Relaxed crystal structures

ZnNiP2O7 (P21/c), relaxed in r2SCAN+U:
{"group": "P2_1/c", "cell": {"a": 6.955, "b": 8.29, "c": 9.008, "beta": 113.64}, "sites": [["Zn", "4e", 0.1956, 0.0559, 0.3187], ["Ni", "4e", 0.2709, 0.075, 0.8911], ["P", "4e", 0.0291, 0.726, 0.9676], ["P", "4e", 0.4403, 0.7297, 0.2589], ["O", "4e", 0.0225, 0.0905, 0.6573], ["O", "4e", 0.0552, 0.6106, 0.4], ["O", "4e", 0.1276, 0.2347, 0.4525], ["O", "4e", 0.2466, 0.6689, 0.1009], ["O", "4e", 0.3812, 0.2392, 0.2989], ["O", "4e", 0.3894, 0.613, 0.8164], ["O", "4e", 0.4786, 0.5921, 0.3802]]}

NiHfSi2O7 (C2), relaxed in r2SCAN+U:
{"group": "C2", "cell": {"a": 6.455, "b": 8.411, "c": 4.713, "beta": 102.78}, "sites": [["Hf", "2a", 0, 0.31, 0], ["Ni", "2a", 0, 0.6857, 0], ["Si", "4c", 0.224, -0.0032, 0.4074], ["O", "2b", 0, -0.0043, 0.5], ["O", "4c", 0.6057, -0.0029, 0.2803], ["O", "4c", 0.2585, 0.3385, 0.786], ["O", "4c", 0.2701, 0.6569, 0.7871]]}

NiSnSi2O7 (C2), relaxed in r2SCAN+U:
{"group": "C2", "cell": {"a": 6.439, "b": 8.374, "c": 4.681, "beta": 102.92}, "sites": [["Sn", "2a", 0, 0.312, 0], ["Ni", "2a", 0, 0.688, 0], ["Si", "4c", 0.2232, -0.0052, 0.4086], ["O", "2b", 0, -0.0229, 0.5], ["O", "4c", 0.6059, 0.0011, 0.2763], ["O", "4c", 0.2539, 0.3367, 0.787], ["O", "4c", 0.2757, 0.6582, 0.781]]}

NiGeSi2O7 (P1), relaxed in r2SCAN+U:
{"group": "P1", "cell": {"a": 5.121, "b": 5.07, "c": 4.535, "alpha": 97.23, "beta": 100.59, "gamma": 100.88}, "sites": [["Ge", "1a", 0.685, 0.315, 0], ["Ni", "1a", 0.3454, 0.7358, 0.9032], ["Si", "1a", 0.2255, 0.168, 0.4054], ["Si", "1a", 0.8098, 0.7513, 0.5856], ["O", "1a", 0.1139, 0.8864, 0.5335], ["O", "1a", 0.6169, 0.6133, 0.2529], ["O", "1a", 0.403, 0.3813, 0.7062], ["O", "1a", 0.9143, 0.5563, 0.8264], ["O", "1a", 0.4072, 0.0947, 0.1613], ["O", "1a", 0.6673, 0.9696, 0.7563], ["O", "1a", -0.031, 0.2827, 0.2736]]}

NiTiSi2O7 (P1), relaxed in r2SCAN+U:
{"group": "P1", "cell": {"a": 5.228, "b": 5.134, "c": 4.635, "alpha": 97.62, "beta": 100.22, "gamma": 101.09}, "sites": [["Ti", "1a", 0.692, 0.31, 0.005], ["Ni", "1a", 0.3406, 0.7322, 0.8953], ["Si", "1a", 0.2304, 0.1639, 0.4117], ["Si", "1a", 0.809, 0.747, 0.5862], ["O", "1a", 0.1071, 0.8924, 0.5403], ["O", "1a", 0.624, 0.6105, 0.2598], ["O", "1a", 0.401, 0.3826, 0.6981], ["O", "1a", 0.9165, 0.5552, 0.8173], ["O", "1a", 0.4002, 0.0822, 0.1677], ["O", "1a", 0.6619, 0.9534, 0.7556], ["O", "1a", 0.9811, 0.2763, 0.2634]]}

NiTiGe2O7 (P1), relaxed in r2SCAN+U:
{"group": "P1", "cell": {"a": 5.324, "b": 5.151, "c": 4.842, "alpha": 96.73, "beta": 100.89, "gamma": 101.68}, "sites": [["Ti", "1a", 0.692, 0.31, 0.005], ["Ni", "1a", 0.3349, 0.7354, 0.8868], ["Ge", "1a", 0.2336, 0.1671, 0.4069], ["Ge", "1a", 0.7891, 0.7266, 0.5828], ["O", "1a", 0.1172, 0.8763, 0.5471], ["O", "1a", 0.608, 0.6101, 0.2313], ["O", "1a", 0.4324, 0.4141, 0.6849], ["O", "1a", 0.9344, 0.5467, 0.8388], ["O", "1a", 0.3867, 0.0856, 0.1341], ["O", "1a", 0.6544, 0.9648, 0.7587], ["O", "1a", 0.9536, 0.2789, 0.2838]]}

NiVSi2O7 (P1), relaxed in r2SCAN+U:
{"group": "P1", "cell": {"a": 5.161, "b": 5.148, "c": 4.592, "alpha": 97.03, "beta": 101.21, "gamma": 100.77}, "sites": [["V", "1a", 0.692, 0.31, 0.005], ["Ni", "1a", 0.3489, 0.7348, 0.8959], ["Si", "1a", 0.238, 0.1646, 0.4077], ["Si", "1a", 0.8108, 0.7508, 0.581], ["O", "1a", 0.111, 0.8941, 0.5295], ["O", "1a", 0.621, 0.616, 0.2501], ["O", "1a", 0.4074, 0.3825, 0.6973], ["O", "1a", 0.9243, 0.5603, 0.8143], ["O", "1a", 0.4048, 0.0891, 0.1582], ["O", "1a", 0.6647, 0.9598, 0.748], ["O", "1a", 0.9798, 0.2794, 0.2552]]}

NiGe2SiO7 (P1), relaxed in r2SCAN+U:
{"group": "P1", "cell": {"a": 5.154, "b": 5.066, "c": 4.643, "alpha": 96.54, "beta": 100.97, "gamma": 101.03}, "sites": [["Ge", "1a", 0.685, 0.315, 0], ["Ni", "1a", 0.3437, 0.7416, 0.8984], ["Si", "1a", 0.2271, 0.175, 0.4027], ["Ge", "1a", 0.8035, 0.7427, 0.5808], ["O", "1a", 0.1312, 0.8902, 0.5335], ["O", "1a", 0.6061, 0.6142, 0.2249], ["O", "1a", 0.4186, 0.3946, 0.6876], ["O", "1a", 0.9331, 0.5481, 0.8442], ["O", "1a", 0.3944, 0.1029, 0.1502], ["O", "1a", 0.66, 0.9773, 0.7676], ["O", "1a", 0.9571, 0.2793, 0.2893]]}

BeNiAs2O7 (P1), relaxed in r2SCAN+U:
{"group": "P1", "cell": {"a": 4.904, "b": 4.777, "c": 4.648, "alpha": 99.14, "beta": 96.31, "gamma": 99.47}, "sites": [["As", "1a", 0.232, 0.915, 0.375], ["Ni", "1a", 0.9068, 0.363, 0.2653], ["As", "1a", 0.3821, 0.2741, 0.9304], ["Be", "1a", 0.7806, 0.7868, 0.7838], ["O", "1a", 0.0333, 1.0152, 0.0461], ["O", "1a", 0.1703, 0.2601, 0.5972], ["O", "1a", 0.2554, 0.5677, 0.157], ["O", "1a", 0.5213, 0.1376, 0.2409], ["O", "1a", 0.6954, 0.4836, 0.9019], ["O", "1a", 0.9248, 0.7437, 0.49], ["O", "1a", 0.474, 0.9253, 0.7042]]}

NiGe2SiO7 (P21), relaxed in r2SCAN+U:
{"group": "P2_1", "cell": {"a": 4.641, "b": 9.983, "c": 5.08, "beta": 96.68}, "sites": [["Ge", "2a", 0.6149, 0.8425, 0.1078], ["Ni", "2a", 0.345, 0.171, 0.3869], ["Si", "2a", 0.905, 0.1136, 0.8524], ["Ge", "2a", 0.1846, 0.8968, 0.5212], ["O", "2a", 0.0733, 0.0604, 0.6029], ["O", "2a", 0.8525, 0.8193, 0.4319], ["O", "2a", 0.142, 0.2086, 0.028], ["O", "2a", 0.3884, 0.9614, 0.2784], ["O", "2a", 0.6217, 0.2024, 0.7305], ["O", "2a", 0.3869, 0.8097, 0.7811], ["O", "2a", 0.8174, 0.9834, 0.0045]]}

NiWB2O7 (P1), relaxed in r2SCAN+U:
{"group": "P1", "cell": {"a": 4.983, "b": 4.966, "c": 4.321, "alpha": 97.73, "beta": 98.53, "gamma": 101.19}, "sites": [["W", "1a", 0.692, 0.31, 0.005], ["Ni", "1a", 0.3255, 0.7334, 0.852], ["B", "1a", 0.2207, 0.1454, 0.4111], ["B", "1a", 0.8301, 0.7677, 0.5783], ["O", "1a", 0.1013, 0.8894, 0.5156], ["O", "1a", 0.6439, 0.6125, 0.2818], ["O", "1a", 0.3821, 0.3497, 0.6849], ["O", "1a", 0.9047, 0.5653, 0.7932], ["O", "1a", 0.4013, 0.0833, 0.1799], ["O", "1a", 0.6842, 0.9535, 0.7406], ["O", "1a", 0.9991, 0.2648, 0.2564]]}

NiHfGe2O7 (P1), relaxed in r2SCAN:
{"group": "P1", "cell": {"a": 5.458, "b": 5.31, "c": 4.982, "alpha": 98.03, "beta": 99.61, "gamma": 102.01}, "sites": [["Hf", "1a", 0.685, 0.315, 0], ["Ni", "1a", 0.3178, 0.7446, 0.8593], ["Ge", "1a", 0.2293, 0.173, 0.4051], ["Ge", "1a", 0.796, 0.7404, 0.5827], ["O", "1a", 0.1148, 0.8953, 0.5518], ["O", "1a", 0.6141, 0.6174, 0.2517], ["O", "1a", 0.4152, 0.4116, 0.6867], ["O", "1a", 0.9321, 0.5639, 0.8221], ["O", "1a", 0.3837, 0.0774, 0.1422], ["O", "1a", 0.6434, 0.9526, 0.755], ["O", "1a", 0.9683, 0.2828, 0.2762]]}

NiSnGe2O7 (P1), relaxed in r2SCAN+U:
{"group": "P1", "cell": {"a": 5.381, "b": 5.281, "c": 4.883, "alpha": 97.37, "beta": 100.66, "gamma": 101.16}, "sites": [["Sn", "1a", 0.685, 0.315, 0], ["Ni", "1a", 0.3366, 0.7407, 0.8867], ["Ge", "1a", 0.2241, 0.1682, 0.4067], ["Ge", "1a", 0.8034, 0.7399, 0.584], ["O", "1a", 0.1246, 0.8807, 0.5476], ["O", "1a", 0.6062, 0.6246, 0.2446], ["O", "1a", 0.4207, 0.408, 0.689], ["O", "1a", 0.941, 0.5672, 0.8429], ["O", "1a", 0.3771, 0.0862, 0.1342], ["O", "1a", 0.6514, 0.9558, 0.7617], ["O", "1a", 0.9476, 0.2809, 0.3194]]}

NiGe2SiO7 (P1), relaxed in PBEsol:
{"group": "P1", "cell": {"a": 5.13, "b": 5.044, "c": 4.666, "alpha": 96.45, "beta": 100.94, "gamma": 101.11}, "sites": [["Ge", "1a", 0.685, 0.315, 0], ["Ni", "1a", 0.3423, 0.7434, 0.8931], ["Si", "1a", 0.2253, 0.1737, 0.4011], ["Ge", "1a", 0.7971, 0.7335, 0.5793], ["O", "1a", 0.1307, 0.8882, 0.5362], ["O", "1a", 0.6009, 0.6165, 0.2176], ["O", "1a", 0.4243, 0.4009, 0.6804], ["O", "1a", 0.94, 0.5459, 0.8469], ["O", "1a", 0.3878, 0.1007, 0.1425], ["O", "1a", 0.6557, 0.9744, 0.7673], ["O", "1a", 0.9515, 0.2799, 0.2973]]}

NiGe2SiO7 (P1), relaxed in r2SCANh:
{"group": "P1", "cell": {"a": 5.135, "b": 5.046, "c": 4.629, "alpha": 96.54, "beta": 100.97, "gamma": 100.97}, "sites": [["Ge", "1a", 0.685, 0.315, 0], ["Ni", "1a", 0.3442, 0.7419, 0.8983], ["Si", "1a", 0.2273, 0.175, 0.4029], ["Ge", "1a", 0.8037, 0.7424, 0.581], ["O", "1a", 0.1315, 0.8904, 0.5344], ["O", "1a", 0.6067, 0.6146, 0.225], ["O", "1a", 0.4191, 0.3949, 0.6877], ["O", "1a", 0.9333, 0.5479, 0.8444], ["O", "1a", 0.3944, 0.1032, 0.1498], ["O", "1a", 0.6607, 0.9774, 0.7683], ["O", "1a", 0.9567, 0.2788, 0.2894]]}
